Relaxed structures: R-3m RbLuSe2(10-11) on R-3m NaHF2(01-12)

2 cells of RbLuSe2(10-11) on 4 of NaHF2(01-12), with [01-1-1] along [4-1-3-1]; the film is strained by +3.3% and −1.5% in the plane and −0.3% along its normal. The learned potential PET-MAD placed the film on the substrate, for up to three pairs of terminations. DFT then relaxed up to 6 Å on each side of the interface, with the rest of the substrate held and the rest of the film rigid, and the same atoms of each slab alone.

The interface (56 F, 28 H, 12 Lu, 28 Na, 12 Rb and 24 Se atoms), relaxed in r2SCAN+rVV10:
160
Lattice="6.7182 4.9676 0 -6.7182 4.9676 0 0 0 53.76" pbc="T T F"
F -1.681 1.583 7.073
F 1.678 1.583 7.073
F -1.681 6.551 7.073
F 1.678 6.551 7.073
H -5.04 5.526 7.43
H -1.681 5.525 7.43
H 1.678 5.526 7.43
H 5.037 5.526 7.43
Na -3.361 2.957 7.51
Na -0.001 2.957 7.51
Na 3.358 2.957 7.51
Na -0.001 7.924 7.51
F -5.039 4.415 7.845
F -1.68 4.415 7.845
F 1.679 4.415 7.845
F 5.038 4.415 7.845
F -3.36 2.78 9.756
F -0.001 2.78 9.756
F 3.358 2.78 9.756
F -0.001 7.748 9.756
H -0.001 1.742 10.195
Na -5.041 4.23 10.151
Na -1.682 4.23 10.151
Na 1.677 4.23 10.151
Na 5.037 4.23 10.151
H -3.36 6.709 10.195
H -0.001 6.709 10.195
H 3.358 6.709 10.195
F -0.002 0.694 10.626
F -3.361 5.662 10.626
F -0.002 5.662 10.626
F 3.358 5.662 10.626
F -5.039 3.954 12.435
F -1.68 3.954 12.435
F 1.679 3.954 12.435
F 5.039 3.954 12.435
Na 0 0.425 12.878
H -1.68 2.908 12.878
H 1.68 2.909 12.878
Na -3.359 5.392 12.878
Na 0 5.392 12.878
Na 3.359 5.392 12.878
H -1.68 7.876 12.878
H 1.68 7.876 12.878
F -1.68 1.863 13.321
F 1.68 1.863 13.321
F -1.68 6.83 13.321
F 1.68 6.83 13.321
F 0 0.122 15.113
F -3.359 5.09 15.113
F 0 5.09 15.113
F 3.359 5.09 15.113
Na -1.68 1.56 15.556
Na 1.68 1.56 15.556
H -3.359 4.044 15.556
H 0 4.044 15.556
H 3.359 4.044 15.556
Na -1.68 6.528 15.556
Na 1.68 6.528 15.556
H 0 9.012 15.556
F -3.359 2.998 16
F 0 2.998 16
F 3.359 2.998 16
F 0 7.966 16
F -1.68 1.258 17.791
F 1.68 1.258 17.791
F -1.68 6.226 17.791
F 1.68 6.226 17.791
Na -3.359 2.696 18.235
Na 0 2.696 18.235
Na 3.359 2.696 18.235
H -5.039 5.18 18.235
H -1.68 5.18 18.235
H 1.68 5.18 18.235
H 5.039 5.18 18.235
Na 0 7.664 18.235
F -5.039 4.134 18.678
F -1.68 4.134 18.678
F 1.68 4.134 18.678
F 5.039 4.134 18.678
F 3.34 2.489 20.484
F 0.022 7.426 20.466
F 3.377 7.37 20.498
F -0.005 2.354 20.561
H -3.373 6.389 20.804
Na -1.681 3.843 20.946
Na 5.086 3.848 20.915
H 3.397 6.31 20.894
H -0.018 6.356 20.899
Na -5.026 3.843 20.997
Na 1.623 3.908 20.97
H -0.012 1.32 21.068
F -3.358 5.319 21.205
F 3.431 5.231 21.259
F -0.087 5.338 21.329
F -0.004 0.291 21.535
F 1.834 6.707 23.01
H -1.609 2.792 23.316
F 1.545 3.841 23.262
F -1.689 4.034 23.277
H 1.824 7.737 23.266
F -1.737 8.153 23.318
F -1.645 1.743 23.427
F -4.871 3.971 23.413
Na -3.445 5.616 23.396
Na 3.344 5.136 23.506
H 1.465 2.726 23.72
Na 0.053 5.483 23.66
Na -0.08 0.086 23.96
F 1.446 1.717 24.073
H -1.937 7.587 24.126
F -2.247 6.573 25.034
Rb -2.946 3.116 25.565
Se 4.125 4.738 26.232
Se 0.761 7.023 26.182
Lu -1.84 7.152 27.105
Lu 1.607 4.709 27.385
Se 2.184 2.055 28.018
Se -1.178 4.508 28.044
Rb -1.058 1.264 28.783
Rb -4.611 3.801 28.828
Se -1.155 7.971 29.725
Se 2.231 5.535 29.826
Lu 2.891 2.888 30.646
Lu -0.514 5.394 30.658
Se 0.189 2.815 31.576
Se -3.171 5.299 31.576
Rb 3.577 7.034 32.39
Rb 0.218 9.518 32.39
Se 3.607 3.801 33.204
Se 0.248 6.285 33.204
Lu 0.892 3.722 34.145
Lu -2.467 6.206 34.145
Se 1.534 1.161 35.087
Se -1.826 3.645 35.087
Rb 4.922 5.38 35.901
Rb 1.563 7.864 35.901
Se 1.593 4.63 36.715
Se -1.766 7.114 36.715
Lu 2.237 2.068 37.655
Lu -1.122 4.552 37.655
Se -0.48 1.991 38.597
Se -3.84 4.475 38.597
Rb 2.908 6.21 39.411
Rb -0.451 8.693 39.411
Se 2.938 2.976 40.225
Se -0.421 5.46 40.225
Lu 0.275 2.901 41.168
Lu -3.096 5.373 41.167
Se -2.466 2.714 42
Se -5.839 5.207 42.006
Rb 4.322 4.446 43.074
Rb 0.833 6.964 43.101
Se 0.973 3.734 43.808
Se -2.454 6.202 43.774
Lu -1.867 3.518 44.492
Lu -5.228 5.941 44.521
Se -0.982 1.213 45.685
Se -4.338 3.611 45.657
Rb 2.642 5.416 46.628

The strained slab of R-3m RbLuSe2(10-11) alone (12 Lu, 12 Rb and 24 Se atoms), relaxed in r2SCAN+rVV10:
48
Lattice="6.7182 4.9676 0 -6.7182 4.9676 0 0 0 34.56" pbc="T T F"
Rb -2.906 2.768 6.523
Se 4.055 4.587 7.545
Se 0.712 7.02 7.536
Lu 1.589 4.704 8.717
Lu -1.762 7.239 8.697
Se 2.197 2.04 9.425
Se -1.233 4.501 9.372
Rb -1.078 1.25 10.072
Rb -4.563 3.776 10.118
Se 2.193 5.506 11.196
Se -1.149 7.978 11.193
Lu 2.834 2.863 12.035
Lu -0.535 5.335 12.036
Se 0.158 2.778 12.961
Se -3.201 5.262 12.961
Rb 3.546 6.997 13.774
Rb 0.187 9.481 13.774
Se 3.576 3.764 14.588
Se 0.217 6.247 14.588
Lu 0.861 3.685 15.529
Lu -2.498 6.169 15.529
Se 1.503 1.124 16.471
Se -1.856 3.608 16.471
Rb 4.891 5.343 17.285
Rb 1.532 7.827 17.285
Se 1.562 4.593 18.099
Se -1.797 7.077 18.099
Lu 2.206 2.031 19.039
Lu -1.153 4.514 19.039
Se -0.511 1.954 19.982
Se -3.87 4.438 19.982
Rb 2.877 6.172 20.795
Rb -0.482 8.656 20.795
Se 2.907 2.939 21.609
Se -0.452 5.423 21.609
Lu 0.244 2.863 22.552
Lu -3.127 5.336 22.551
Se -2.497 2.677 23.384
Se -5.87 5.17 23.39
Rb 4.291 4.409 24.458
Rb 0.803 6.927 24.485
Se 0.943 3.697 25.192
Se -2.485 6.164 25.159
Lu -1.898 3.48 25.876
Lu -5.259 5.904 25.906
Se -4.369 3.574 27.041
Se -1.013 1.176 27.07
Rb 2.612 5.379 28.012
